Relaxed structures from a DFT study of the C11b WSi2(110) / 7.1 F atoms per nm² / C11b WSi2(110) junction

They can include metastable forms and reference structures, such as a clean host or a free molecule. Learned potentials proposed many of the starting structures, and made any amorphous part.

The stack (F5Si84W42), relaxed in r2SCAN under constraints:
131
Lattice="9.0292 0 0 4.4599 7.8509 0 0 0 37" pbc="T T F"
Si 1.114 0.648 6.5
Si 5.629 0.648 6.5
W 3.372 1.963 6.5
W 7.887 1.963 6.5
Si 5.631 3.277 6.5
Si 10.145 3.277 6.5
Si 3.344 4.574 6.5
Si 7.858 4.574 6.5
W 5.602 5.888 6.5
W 10.117 5.888 6.5
Si 7.861 7.203 6.5
Si 12.375 7.203 6.5
W 0 0 8.771
W 4.515 0 8.771
Si 2.258 1.314 8.771
Si 6.773 1.314 8.771
Si 4.486 2.611 8.771
Si 9.001 2.611 8.771
W 2.23 3.925 8.771
W 6.745 3.925 8.771
Si 4.488 5.24 8.771
Si 9.003 5.24 8.771
Si 6.716 6.536 8.771
Si 11.231 6.536 8.771
Si 5.643 0.65 11.047
Si 1.11 0.65 11.049
W 3.37 1.962 11.018
W 7.892 1.958 11.034
Si 5.632 3.273 11.033
Si 10.132 3.271 11.046
Si 3.339 4.577 11.039
Si 7.872 4.574 11.042
W 5.6 5.892 11.02
W 10.118 5.889 11.029
Si 7.861 7.201 11.037
Si 12.366 7.202 11.056
W 4.533 0.004 13.27
W 9.019 0.007 13.323
Si 2.229 1.311 13.301
Si 4.502 2.612 13.268
W 6.762 3.922 13.265
W 11.246 3.925 13.275
Si 4.466 5.238 13.276
Si 6.735 6.539 13.281
Si 6.782 1.312 13.38
Si 9.005 2.618 13.401
Si 9 5.227 13.354
Si 11.237 6.548 13.385
W 3.367 1.969 15.403
W 5.598 5.876 15.401
Si 5.623 3.296 15.487
Si 3.366 4.538 15.481
Si 7.854 7.218 15.495
Si 1.151 0.601 15.622
W 7.9 1.941 15.635
W 10.111 5.869 15.568
Si 5.577 0.699 15.682
Si 7.809 4.605 15.703
Si 10.241 3.224 15.808
Si 12.433 7.097 15.784
F 3.463 1.899 17.623
F 5.707 5.804 17.631
F 5.399 3.332 17.692
F 7.659 7.21 17.677
Si 8.854 1.167 17.947
W 8.836 3.778 17.895
Si 10.742 5.296 17.918
W 11.057 7.807 17.853
Si 5.04 1.801 18.172
F 3.301 4.754 18.193
Si 7.294 5.674 18.162
Si 12.333 7.835 20.106
Si 7.833 2.619 20.236
Si 10.099 3.924 20.154
Si 10.092 6.545 20.183
W 1.064 1.284 20.318
W 5.558 1.278 20.428
Si 3.328 2.58 20.401
Si 5.541 3.869 20.429
W 3.346 5.175 20.431
W 7.794 5.202 20.438
Si 5.567 6.534 20.359
Si 7.735 7.814 20.362
Si 8.992 0.611 22.499
Si 4.473 0.587 22.617
Si 2.194 1.907 22.59
Si 6.737 1.896 22.591
W 8.98 3.212 22.576
Si 6.705 4.519 22.628
Si 11.222 4.532 22.558
Si 4.433 5.84 22.605
Si 8.971 5.828 22.582
W 6.68 7.14 22.635
W 11.212 7.136 22.571
W 4.452 3.204 22.654
Si 7.868 2.561 24.846
Si 10.094 3.864 24.85
Si 12.327 7.79 24.841
W 5.611 1.246 24.877
W 1.087 1.25 24.872
Si 3.337 2.559 24.878
Si 5.583 3.861 24.882
W 3.318 5.176 24.875
W 7.841 5.176 24.877
Si 5.569 6.49 24.873
Si 10.098 6.489 24.85
Si 7.811 7.787 24.872
Si 4.493 0.599 27.134
Si 9.007 0.599 27.134
Si 2.206 1.896 27.134
Si 6.721 1.896 27.134
W 4.464 3.21 27.134
W 8.979 3.21 27.134
Si 6.723 4.525 27.134
Si 11.237 4.525 27.134
Si 4.436 5.821 27.134
Si 8.95 5.821 27.134
W 6.694 7.136 27.134
W 11.209 7.136 27.134
W 1.092 1.248 29.405
W 5.607 1.248 29.405
Si 3.35 2.562 29.405
Si 7.865 2.562 29.405
Si 5.578 3.859 29.405
Si 10.093 3.859 29.405
W 3.322 5.173 29.405
W 7.837 5.173 29.405
Si 5.58 6.487 29.405
Si 10.095 6.487 29.405
Si 7.808 7.784 29.405
Si 12.323 7.784 29.405

The stack (F5Si84W42), relaxed in r2SCAN under constraints:
131
Lattice="9.0292 0 0 4.4599 7.8509 0 0 0 37" pbc="T T F"
Si 1.114 0.648 6.5
Si 5.629 0.648 6.5
W 3.372 1.963 6.5
W 7.887 1.963 6.5
Si 5.631 3.277 6.5
Si 10.145 3.277 6.5
Si 3.344 4.574 6.5
Si 7.858 4.574 6.5
W 5.602 5.888 6.5
W 10.117 5.888 6.5
Si 7.861 7.203 6.5
Si 12.375 7.203 6.5
W 0 0 8.771
W 4.515 0 8.771
Si 2.258 1.314 8.771
Si 6.773 1.314 8.771
Si 4.486 2.611 8.771
Si 9.001 2.611 8.771
W 2.23 3.925 8.771
W 6.745 3.925 8.771
Si 4.488 5.24 8.771
Si 9.003 5.24 8.771
Si 6.716 6.536 8.771
Si 11.231 6.536 8.771
Si 5.629 0.648 11.04
Si 1.116 0.65 11.043
W 3.365 1.965 11.032
W 7.889 1.955 11.028
Si 5.619 3.274 11.03
Si 3.343 4.575 11.047
Si 7.861 4.576 11.027
W 5.595 5.893 11.03
W 10.119 5.884 11.027
Si 7.853 7.204 11.045
Si 10.146 3.273 11.054
Si 12.373 7.201 11.056
W 6.739 3.922 13.245
W 4.507 0.003 13.281
Si 6.758 1.308 13.314
Si 4.478 2.604 13.311
Si 9.014 2.61 13.316
W 2.231 3.915 13.332
Si 4.462 5.223 13.347
Si 8.998 5.241 13.283
Si 6.713 6.543 13.314
Si 11.235 6.536 13.329
W 4.462 7.844 13.326
Si 2.232 1.301 13.372
W 3.361 1.931 15.52
W 7.862 2.046 15.523
Si 5.624 3.271 15.501
Si 7.826 4.644 15.46
W 5.594 5.846 15.488
W 10.113 5.952 15.529
Si 12.307 7.297 15.535
Si 10.036 3.393 15.6
Si 7.862 7.18 15.562
Si 1.21 0.502 15.748
Si 5.582 0.718 15.662
Si 3.434 4.429 15.728
F 5.611 3.183 17.748
F 7.612 4.639 17.73
Si 8.118 0.612 17.759
F 3.221 1.854 17.761
W 10.11 2.06 17.757
Si 7.335 2.973 17.756
Si 10.367 4.578 17.758
F 5.463 5.808 17.761
W 12.388 5.983 17.758
Si 10.181 7.253 17.751
F 7.633 7.155 17.956
Si 7.817 7.174 19.643
Si 1.186 0.523 19.813
Si 3.408 4.431 19.791
Si 5.545 0.713 19.897
Si 10.014 3.4 19.916
W 3.334 1.943 19.997
W 7.84 2.053 19.985
Si 5.6 3.276 20.008
W 5.558 5.85 20.021
W 10.095 5.958 19.978
Si 12.282 7.307 19.977
Si 7.804 4.668 20.069
Si 2.214 1.302 22.136
W 4.489 0.017 22.236
W 9.005 0.004 22.185
Si 6.731 1.317 22.199
Si 4.451 2.614 22.202
Si 8.988 2.622 22.198
W 11.233 3.925 22.182
Si 4.434 5.232 22.166
Si 8.97 5.266 22.218
Si 11.207 6.545 22.183
Si 6.696 6.56 22.167
W 6.714 3.931 22.262
Si 1.086 0.659 24.462
Si 5.594 0.656 24.453
W 3.332 1.976 24.478
W 7.858 1.966 24.483
Si 5.588 3.283 24.479
Si 10.114 3.282 24.454
Si 3.312 4.584 24.461
Si 7.83 4.587 24.476
W 5.566 5.903 24.475
W 10.089 5.891 24.483
Si 7.821 7.213 24.463
Si 12.341 7.21 24.455
W 4.479 0.008 26.736
W 8.993 0.008 26.736
Si 2.222 1.323 26.736
Si 6.737 1.323 26.736
Si 4.45 2.619 26.736
Si 8.965 2.619 26.736
W 6.708 3.934 26.736
W 11.223 3.934 26.736
Si 4.452 5.248 26.736
Si 8.967 5.248 26.736
Si 6.68 6.545 26.736
Si 11.195 6.545 26.736
Si 1.078 0.657 29.007
Si 5.592 0.657 29.007
W 3.336 1.971 29.007
W 7.851 1.971 29.007
Si 5.595 3.286 29.007
Si 10.109 3.286 29.007
Si 3.308 4.582 29.007
Si 7.822 4.582 29.007
W 5.566 5.897 29.007
W 10.081 5.897 29.007
Si 7.824 7.211 29.007
Si 12.339 7.211 29.007

The stack (F5Si84W42), relaxed in r2SCAN under constraints:
131
Lattice="9.0292 0 0 4.4599 7.8509 0 0 0 37" pbc="T T F"
Si 1.114 0.648 6.5
Si 5.629 0.648 6.5
W 3.372 1.963 6.5
W 7.887 1.963 6.5
Si 5.631 3.277 6.5
Si 10.145 3.277 6.5
Si 3.344 4.574 6.5
Si 7.858 4.574 6.5
W 5.602 5.888 6.5
W 10.117 5.888 6.5
Si 7.861 7.203 6.5
Si 12.375 7.203 6.5
W 0 0 8.771
W 4.515 0 8.771
Si 2.258 1.314 8.771
Si 6.773 1.314 8.771
Si 4.486 2.611 8.771
Si 9.001 2.611 8.771
W 2.23 3.925 8.771
W 6.745 3.925 8.771
Si 4.488 5.24 8.771
Si 9.003 5.24 8.771
Si 6.716 6.536 8.771
Si 11.231 6.536 8.771
Si 1.124 0.652 11.033
W 3.376 1.962 11.026
W 7.884 1.966 11.029
Si 10.139 3.276 11.038
Si 3.349 4.576 11.038
W 5.606 5.884 11.03
W 10.113 5.89 11.024
Si 12.367 7.199 11.029
Si 5.631 0.651 11.059
Si 5.629 3.273 11.055
Si 7.859 4.574 11.052
Si 7.859 7.2 11.058
W 0.004 0.005 13.241
W 4.516 0.009 13.318
Si 2.258 1.307 13.316
Si 6.767 1.316 13.347
Si 4.496 2.61 13.346
Si 9.008 2.613 13.319
W 2.241 3.918 13.268
W 6.754 3.915 13.325
Si 4.49 5.232 13.302
Si 8.993 5.238 13.317
Si 11.246 6.548 13.311
Si 6.727 6.531 13.351
Si 1.083 0.598 15.516
W 7.9 1.969 15.513
W 5.625 5.863 15.512
W 10.164 5.884 15.481
W 3.355 1.942 15.595
Si 10.157 3.317 15.561
Si 3.331 4.578 15.569
Si 12.445 7.197 15.564
Si 5.679 0.625 15.669
Si 5.56 3.29 15.691
Si 7.921 4.589 15.66
Si 7.843 7.169 15.688
F 1.106 0.774 17.873
Si 2.319 1.94 17.873
F 7.967 1.976 17.876
Si 4.743 2.229 17.873
F 10.141 3.162 17.868
W 6.838 3.656 17.874
F 3.315 4.789 17.874
Si 10.968 5.845 17.874
Si 6.868 6.176 17.873
F 12.11 7.161 17.875
W 9.044 7.615 17.874
Si 5.678 0.626 20.079
Si 5.559 3.291 20.056
Si 7.921 4.591 20.087
Si 7.843 7.171 20.059
Si 1.082 0.599 20.23
W 3.354 1.944 20.153
W 7.899 1.971 20.234
Si 10.157 3.318 20.189
Si 3.332 4.579 20.178
W 5.624 5.864 20.235
Si 12.445 7.199 20.183
W 10.165 5.885 20.266
W 4.516 0.011 22.429
Si 2.258 1.308 22.432
Si 6.768 1.318 22.401
Si 4.497 2.612 22.402
Si 9.008 2.615 22.429
W 6.755 3.916 22.422
Si 4.49 5.234 22.445
Si 8.994 5.24 22.43
Si 6.727 6.533 22.396
Si 11.247 6.55 22.436
W 0.004 0.007 22.506
W 2.242 3.919 22.479
Si 1.125 0.653 24.715
Si 5.632 0.652 24.688
W 3.377 1.964 24.721
W 7.885 1.968 24.718
Si 5.63 3.274 24.693
Si 10.14 3.278 24.709
Si 3.35 4.577 24.709
Si 7.86 4.576 24.695
W 5.607 5.885 24.718
W 10.114 5.891 24.723
Si 7.86 7.202 24.689
Si 12.368 7.201 24.718
W 0.002 0.001 26.977
W 4.517 0.001 26.977
Si 2.26 1.316 26.977
Si 6.775 1.316 26.977
Si 4.488 2.612 26.977
Si 9.003 2.612 26.977
W 2.232 3.927 26.977
W 6.747 3.927 26.977
Si 4.49 5.241 26.977
Si 9.005 5.241 26.977
Si 6.718 6.538 26.977
Si 11.233 6.538 26.977
Si 1.116 0.65 29.247
Si 5.631 0.65 29.247
W 3.374 1.964 29.247
W 7.889 1.964 29.247
Si 5.633 3.278 29.247
Si 10.147 3.278 29.247
Si 3.346 4.575 29.247
Si 7.86 4.575 29.247
W 5.604 5.889 29.247
W 10.119 5.889 29.247
Si 7.863 7.204 29.247
Si 12.377 7.204 29.247

The stack (F5Si84W42), relaxed in r2SCAN under constraints:
131
Lattice="9.0292 0 0 4.4599 7.8509 0 0 0 37" pbc="T T F"
Si 1.114 0.648 6.5
Si 5.629 0.648 6.5
W 3.372 1.963 6.5
W 7.887 1.963 6.5
Si 5.631 3.277 6.5
Si 10.145 3.277 6.5
Si 3.344 4.574 6.5
Si 7.858 4.574 6.5
W 5.602 5.888 6.5
W 10.117 5.888 6.5
Si 7.861 7.203 6.5
Si 12.375 7.203 6.5
W 0 0 8.771
W 4.515 0 8.771
Si 2.258 1.314 8.771
Si 6.773 1.314 8.771
Si 4.486 2.611 8.771
Si 9.001 2.611 8.771
W 2.23 3.925 8.771
W 6.745 3.925 8.771
Si 4.488 5.24 8.771
Si 9.003 5.24 8.771
Si 6.716 6.536 8.771
Si 11.231 6.536 8.771
Si 1.112 0.647 11.038
Si 5.639 0.652 11.033
W 3.368 1.965 11.021
W 7.889 1.96 11.028
Si 3.344 4.57 11.049
W 5.601 5.885 11.028
W 10.118 5.879 11.033
Si 7.855 7.195 11.029
Si 12.374 7.197 11.044
Si 5.634 3.28 11.055
Si 10.138 3.272 11.058
Si 7.863 4.571 11.05
W 8.982 7.841 13.248
Si 2.241 1.301 13.293
Si 6.795 1.318 13.318
Si 4.493 2.616 13.287
W 6.739 3.914 13.296
W 11.247 3.917 13.33
Si 4.471 5.231 13.328
Si 8.99 5.225 13.34
Si 6.729 6.528 13.303
Si 11.24 6.534 13.322
W 4.459 7.845 13.288
Si 9 2.609 13.371
W 3.385 1.932 15.44
Si 5.602 0.679 15.46
W 5.61 5.918 15.474
Si 7.872 7.193 15.521
Si 1.175 0.602 15.575
W 7.911 1.959 15.592
Si 5.545 3.362 15.595
Si 3.409 4.523 15.628
W 10.135 5.957 15.571
Si 12.331 7.268 15.62
Si 10.007 3.375 15.653
Si 7.855 4.721 15.859
F 6.396 2.837 16.99
F 3.382 1.896 17.499
F 7.778 4.67 17.518
F 5.397 0.738 17.561
Si 8.214 0.579 17.811
W 1.322 1.924 17.787
Si 10.51 4.383 17.837
W 3.537 5.882 17.794
Si 10.148 6.949 17.838
Si 5.868 7.115 17.776
F 4.672 4.067 18.105
Si 9.063 6.518 19.899
Si 9.16 1.335 19.996
Si 2.468 2.567 20.025
Si 4.688 6.536 20.021
Si 4.701 1.32 20.101
Si 6.879 2.57 20.077
W 9.182 3.887 20.084
Si 6.935 5.206 20.107
Si 11.405 5.213 20.055
W 6.871 7.823 20.101
W 11.414 7.807 20.05
W 4.671 3.939 20.156
Si 3.56 0.626 22.319
Si 8.068 0.627 22.311
W 1.292 1.947 22.317
Si 3.542 3.25 22.329
Si 8.056 3.248 22.314
Si 5.795 4.559 22.339
Si 10.284 4.554 22.288
W 3.524 5.868 22.323
Si 5.784 7.182 22.288
Si 10.28 7.171 22.288
W 5.81 1.937 22.366
W 8.04 5.866 22.363
Si 4.689 1.281 24.598
Si 9.208 1.283 24.584
Si 2.41 2.585 24.586
Si 6.932 2.587 24.603
W 4.667 3.898 24.611
W 9.188 3.894 24.601
Si 6.926 5.211 24.59
Si 11.437 5.209 24.581
Si 4.645 6.511 24.587
Si 9.162 6.512 24.595
W 6.894 7.827 24.602
W 11.414 7.82 24.596
Si 3.554 0.617 26.862
Si 8.069 0.617 26.862
W 1.298 1.931 26.862
W 5.813 1.931 26.862
Si 3.556 3.245 26.862
Si 8.071 3.245 26.862
Si 5.784 4.542 26.862
Si 10.299 4.542 26.862
W 3.528 5.856 26.862
W 8.043 5.856 26.862
Si 5.786 7.171 26.862
Si 10.301 7.171 26.862
Si 4.699 1.283 29.133
Si 9.213 1.283 29.133
Si 2.412 2.579 29.133
Si 6.927 2.579 29.133
W 4.67 3.894 29.133
W 9.185 3.894 29.133
Si 6.929 5.208 29.133
Si 11.443 5.208 29.133
Si 4.642 6.505 29.133
Si 9.156 6.505 29.133
W 6.9 7.819 29.133
W 11.415 7.819 29.133

The stack (F5Si80W40), relaxed in r2SCAN under constraints:
125
Lattice="9.0292 0 0 4.4599 7.8509 0 0 0 37" pbc="T T F"
Si 1.114 0.648 6.5
Si 5.629 0.648 6.5
W 3.372 1.963 6.5
W 7.887 1.963 6.5
Si 5.631 3.277 6.5
Si 10.145 3.277 6.5
Si 3.344 4.574 6.5
Si 7.858 4.574 6.5
W 5.602 5.888 6.5
W 10.117 5.888 6.5
Si 7.861 7.203 6.5
Si 12.375 7.203 6.5
W 0 0 8.771
W 4.515 0 8.771
Si 2.258 1.314 8.771
Si 6.773 1.314 8.771
Si 4.486 2.611 8.771
Si 9.001 2.611 8.771
W 2.23 3.925 8.771
W 6.745 3.925 8.771
Si 4.488 5.24 8.771
Si 9.003 5.24 8.771
Si 6.716 6.536 8.771
Si 11.231 6.536 8.771
Si 1.12 0.653 11.039
Si 5.636 0.653 11.035
W 3.373 1.961 11.03
W 7.89 1.964 11.035
Si 5.625 3.274 11.036
Si 10.14 3.274 11.041
Si 7.866 4.577 11.039
W 5.602 5.888 11.031
W 10.116 5.89 11.03
Si 7.854 7.199 11.037
Si 12.37 7.199 11.036
Si 3.346 4.575 11.052
W 0.003 0 13.29
W 4.516 0.001 13.282
Si 2.255 1.324 13.333
Si 6.768 1.312 13.325
Si 4.488 2.612 13.325
Si 9.008 2.615 13.348
W 2.236 3.929 13.291
W 6.746 3.928 13.29
Si 4.487 5.239 13.333
Si 9.01 5.232 13.333
Si 6.719 6.538 13.323
Si 11.232 6.537 13.325
W 7.862 1.948 15.531
W 3.376 1.956 15.532
W 5.609 5.892 15.541
W 10.113 5.895 15.532
Si 7.88 7.214 15.55
Si 5.598 0.631 15.566
Si 1.084 0.658 15.56
Si 5.645 3.297 15.558
Si 3.302 4.549 15.577
Si 7.852 4.543 15.56
Si 12.399 7.205 15.558
Si 10.154 3.282 15.785
F 3.385 1.945 17.631
F 7.791 1.907 17.631
F 10.043 3.218 17.631
F 5.606 5.89 17.631
F 10.108 5.908 17.631
Si 10.154 3.282 19.477
Si 5.598 0.63 19.696
Si 1.084 0.657 19.702
W 7.862 1.948 19.732
W 3.376 1.956 19.73
Si 5.645 3.296 19.704
Si 3.302 4.549 19.686
Si 7.852 4.543 19.702
W 5.609 5.892 19.722
W 10.113 5.895 19.73
Si 7.879 7.213 19.713
Si 12.399 7.205 19.704
Si 2.255 1.324 21.93
Si 6.768 1.311 21.937
Si 4.488 2.612 21.938
Si 9.008 2.615 21.914
Si 4.487 5.239 21.929
Si 9.009 5.232 21.93
Si 6.719 6.538 21.939
Si 11.232 6.537 21.938
W 0.002 0 21.973
W 4.516 0.001 21.98
W 2.235 3.928 21.972
W 6.746 3.927 21.973
Si 1.12 0.652 24.224
Si 5.636 0.652 24.227
W 3.373 1.961 24.233
W 7.889 1.964 24.228
Si 5.625 3.274 24.227
Si 10.139 3.273 24.222
Si 3.345 4.575 24.21
Si 7.865 4.577 24.224
W 5.601 5.888 24.231
W 10.115 5.889 24.233
Si 7.853 7.198 24.226
Si 12.37 7.199 24.227
W 0 0 26.492
W 4.514 0 26.492
Si 2.258 1.314 26.492
Si 6.773 1.314 26.492
Si 4.486 2.611 26.492
Si 9 2.611 26.492
W 2.23 3.925 26.492
W 6.744 3.925 26.492
Si 4.488 5.24 26.492
Si 9.003 5.24 26.492
Si 6.716 6.536 26.492
Si 11.23 6.536 26.492
Si 1.114 0.648 28.763
Si 5.628 0.648 28.763
W 3.372 1.962 28.763
W 7.887 1.962 28.763
Si 5.63 3.277 28.763
Si 10.145 3.277 28.763
Si 3.344 4.573 28.763
Si 7.858 4.573 28.763
W 5.602 5.888 28.763
W 10.116 5.888 28.763
Si 7.86 7.202 28.763
Si 12.375 7.202 28.763

The stack (F5Si82W41), relaxed in r2SCAN under constraints:
128
Lattice="9.0292 0 0 4.4599 7.8509 0 0 0 37" pbc="T T F"
Si 1.114 0.648 6.5
Si 5.629 0.648 6.5
W 3.372 1.963 6.5
W 7.887 1.963 6.5
Si 5.631 3.277 6.5
Si 10.145 3.277 6.5
Si 3.344 4.574 6.5
Si 7.858 4.574 6.5
W 5.602 5.888 6.5
W 10.117 5.888 6.5
Si 7.861 7.203 6.5
Si 12.375 7.203 6.5
W 0 0 8.771
W 4.515 0 8.771
Si 2.258 1.314 8.771
Si 6.773 1.314 8.771
Si 4.486 2.611 8.771
Si 9.001 2.611 8.771
W 2.23 3.925 8.771
W 6.745 3.925 8.771
Si 4.488 5.24 8.771
Si 9.003 5.24 8.771
Si 6.716 6.536 8.771
Si 11.231 6.536 8.771
Si 1.117 0.652 11.043
Si 5.636 0.652 11.032
W 3.373 1.965 11.02
W 7.883 1.968 11.037
Si 5.629 3.276 11.04
Si 10.138 3.273 11.033
Si 7.86 4.573 11.044
W 5.605 5.881 11.037
W 10.118 5.887 11.02
Si 12.371 7.201 11.039
Si 3.35 4.579 11.056
Si 7.854 7.198 11.052
Si 2.247 1.317 13.307
Si 6.759 1.295 13.337
Si 4.498 2.616 13.306
Si 9.027 2.615 13.338
W 2.238 3.928 13.269
W 6.749 3.924 13.337
Si 9.003 5.233 13.302
Si 6.717 6.537 13.333
Si 11.229 6.547 13.313
W 4.466 7.845 13.288
W 8.966 7.849 13.257
Si 4.49 5.242 13.363
W 7.919 1.931 15.49
W 3.383 1.962 15.459
W 10.073 5.909 15.483
Si 7.867 7.24 15.53
Si 1.13 0.629 15.557
Si 5.693 3.085 15.572
Si 3.202 4.644 15.55
Si 7.915 4.577 15.595
W 5.584 5.904 15.606
Si 12.307 7.262 15.607
Si 5.594 0.598 15.768
Si 10.137 3.249 15.759
F 5.687 0.673 17.611
F 7.961 1.843 17.61
F 3.331 1.924 17.61
F 10.079 3.235 17.61
W 4.345 3.793 17.61
Si 6.691 4.414 17.61
F 9.937 5.856 17.61
Si 3.935 6.229 17.61
Si 5.594 0.598 19.451
Si 10.137 3.25 19.464
Si 5.694 3.085 19.649
Si 7.915 4.577 19.626
W 5.584 5.905 19.615
Si 12.307 7.262 19.614
Si 1.13 0.629 19.664
W 7.919 1.931 19.73
Si 3.202 4.644 19.671
W 10.073 5.909 19.738
Si 7.867 7.24 19.692
W 3.383 1.962 19.761
Si 2.247 1.317 21.914
Si 6.759 1.295 21.884
Si 4.498 2.616 21.915
Si 9.027 2.615 21.884
W 6.749 3.924 21.884
Si 4.49 5.242 21.858
Si 9.003 5.234 21.919
Si 6.717 6.537 21.888
Si 11.228 6.548 21.908
W 4.466 7.845 21.933
W 2.238 3.928 21.952
W 8.965 7.849 21.964
Si 1.116 0.652 24.178
Si 5.636 0.652 24.189
W 3.373 1.966 24.201
W 7.883 1.968 24.184
Si 5.628 3.276 24.181
Si 10.138 3.273 24.188
Si 3.35 4.579 24.165
Si 7.86 4.573 24.177
W 5.604 5.881 24.184
W 10.117 5.887 24.202
Si 7.854 7.198 24.169
Si 12.371 7.201 24.182
W 0 0 26.45
W 4.514 0 26.45
Si 2.258 1.314 26.45
Si 6.773 1.314 26.45
Si 4.486 2.611 26.45
Si 9 2.611 26.45
W 2.23 3.925 26.45
W 6.744 3.925 26.45
Si 4.488 5.24 26.45
Si 9.002 5.24 26.45
Si 6.716 6.536 26.45
Si 11.23 6.536 26.45
Si 1.113 0.648 28.721
Si 5.628 0.648 28.721
W 3.372 1.963 28.721
W 7.886 1.963 28.721
Si 5.63 3.277 28.721
Si 10.145 3.277 28.721
Si 3.343 4.574 28.721
Si 7.858 4.574 28.721
W 5.602 5.888 28.721
W 10.116 5.888 28.721
Si 7.86 7.203 28.721
Si 12.375 7.203 28.721

The stack (F5Si86W43), relaxed in r2SCAN under constraints:
134
Lattice="9.0292 0 0 4.4599 7.8509 0 0 0 37" pbc="T T F"
Si 1.114 0.648 6.5
Si 5.629 0.648 6.5
W 3.372 1.963 6.5
W 7.887 1.963 6.5
Si 5.631 3.277 6.5
Si 10.145 3.277 6.5
Si 3.344 4.574 6.5
Si 7.858 4.574 6.5
W 5.602 5.888 6.5
W 10.117 5.888 6.5
Si 7.861 7.203 6.5
Si 12.375 7.203 6.5
W 0 0 8.771
W 4.515 0 8.771
Si 2.258 1.314 8.771
Si 6.773 1.314 8.771
Si 4.486 2.611 8.771
Si 9.001 2.611 8.771
W 2.23 3.925 8.771
W 6.745 3.925 8.771
Si 4.488 5.24 8.771
Si 9.003 5.24 8.771
Si 6.716 6.536 8.771
Si 11.231 6.536 8.771
Si 5.618 0.647 11.035
Si 1.128 0.653 11.026
W 3.377 1.964 11.033
W 7.887 1.965 11.017
Si 10.153 3.285 11.039
W 5.605 5.885 11.031
W 10.112 5.888 11.03
Si 7.853 7.195 11.047
Si 12.37 7.195 11.024
Si 5.626 3.278 11.06
Si 3.351 4.574 11.055
Si 7.86 4.577 11.063
Si 6.729 1.294 13.25
Si 9.03 2.636 13.245
W 4.473 7.839 13.246
W 4.498 0.002 13.304
Si 2.272 1.325 13.329
W 2.245 3.929 13.304
W 6.736 3.942 13.323
Si 6.724 6.536 13.34
Si 11.22 6.521 13.284
Si 4.483 2.627 13.37
Si 4.493 5.231 13.361
Si 9 5.245 13.383
W 7.847 1.917 15.327
Si 12.391 7.132 15.404
Si 1.094 0.649 15.478
Si 5.603 0.614 15.546
W 3.362 1.992 15.644
Si 10.089 3.245 15.595
W 5.607 5.903 15.621
W 10.129 5.878 15.569
Si 5.672 3.25 15.708
Si 7.912 4.542 15.697
Si 7.834 7.213 15.73
Si 3.331 4.624 15.762
F 9.73 3.077 17.348
Si 7.818 1.002 17.423
W 4.442 0.032 17.946
Si 2.582 1.514 18.036
W 6.831 4.028 17.961
Si 4.667 5.291 18.013
Si 9.208 5.447 18.019
Si 6.821 6.456 18.022
F 1.075 0.85 18.091
Si 4.629 2.815 18.059
W 2.437 4.008 18.093
F 12.579 7.422 18.1
F 6.35 0.9 18.191
F 8.224 2.048 18.627
Si 5.807 3.266 20.323
Si 8.021 4.583 20.283
Si 3.471 4.731 20.258
Si 7.969 7.238 20.315
W 3.53 1.952 20.384
Si 10.297 3.31 20.434
W 5.739 5.924 20.419
W 10.224 5.935 20.453
Si 12.524 7.254 20.547
Si 1.228 0.649 20.582
Si 5.797 0.651 20.558
W 8.048 1.983 20.712
Si 9.133 5.267 22.632
W 4.637 0.025 22.743
Si 2.412 1.334 22.709
Si 4.625 2.646 22.653
W 2.384 3.946 22.701
W 6.877 3.951 22.706
Si 4.631 5.255 22.675
Si 11.366 6.549 22.715
Si 6.86 6.553 22.686
W 0.143 0.008 22.798
Si 6.887 1.324 22.791
Si 9.173 2.661 22.771
Si 1.268 0.674 25.001
Si 5.763 0.668 24.995
W 3.516 1.989 24.996
W 8.03 1.989 25.015
Si 5.767 3.298 24.968
Si 10.295 3.307 24.983
Si 3.494 4.597 24.973
Si 8.005 4.599 24.968
W 5.747 5.903 25
W 10.256 5.904 24.995
Si 7.995 7.215 24.986
Si 12.508 7.214 25.006
W 0.143 0.021 27.258
W 4.657 0.021 27.258
Si 2.401 1.335 27.258
Si 6.916 1.335 27.258
Si 4.629 2.632 27.258
Si 9.143 2.632 27.258
W 2.373 3.946 27.258
W 6.887 3.946 27.258
Si 4.631 5.261 27.258
Si 9.146 5.261 27.258
Si 6.859 6.557 27.258
Si 11.373 6.557 27.258
Si 1.257 0.669 29.529
Si 5.771 0.669 29.529
W 3.515 1.984 29.529
W 8.03 1.984 29.529
Si 5.773 3.298 29.529
Si 10.288 3.298 29.529
Si 3.486 4.595 29.529
Si 8.001 4.595 29.529
W 5.745 5.909 29.529
W 10.259 5.909 29.529
Si 8.003 7.223 29.529
Si 12.518 7.223 29.529
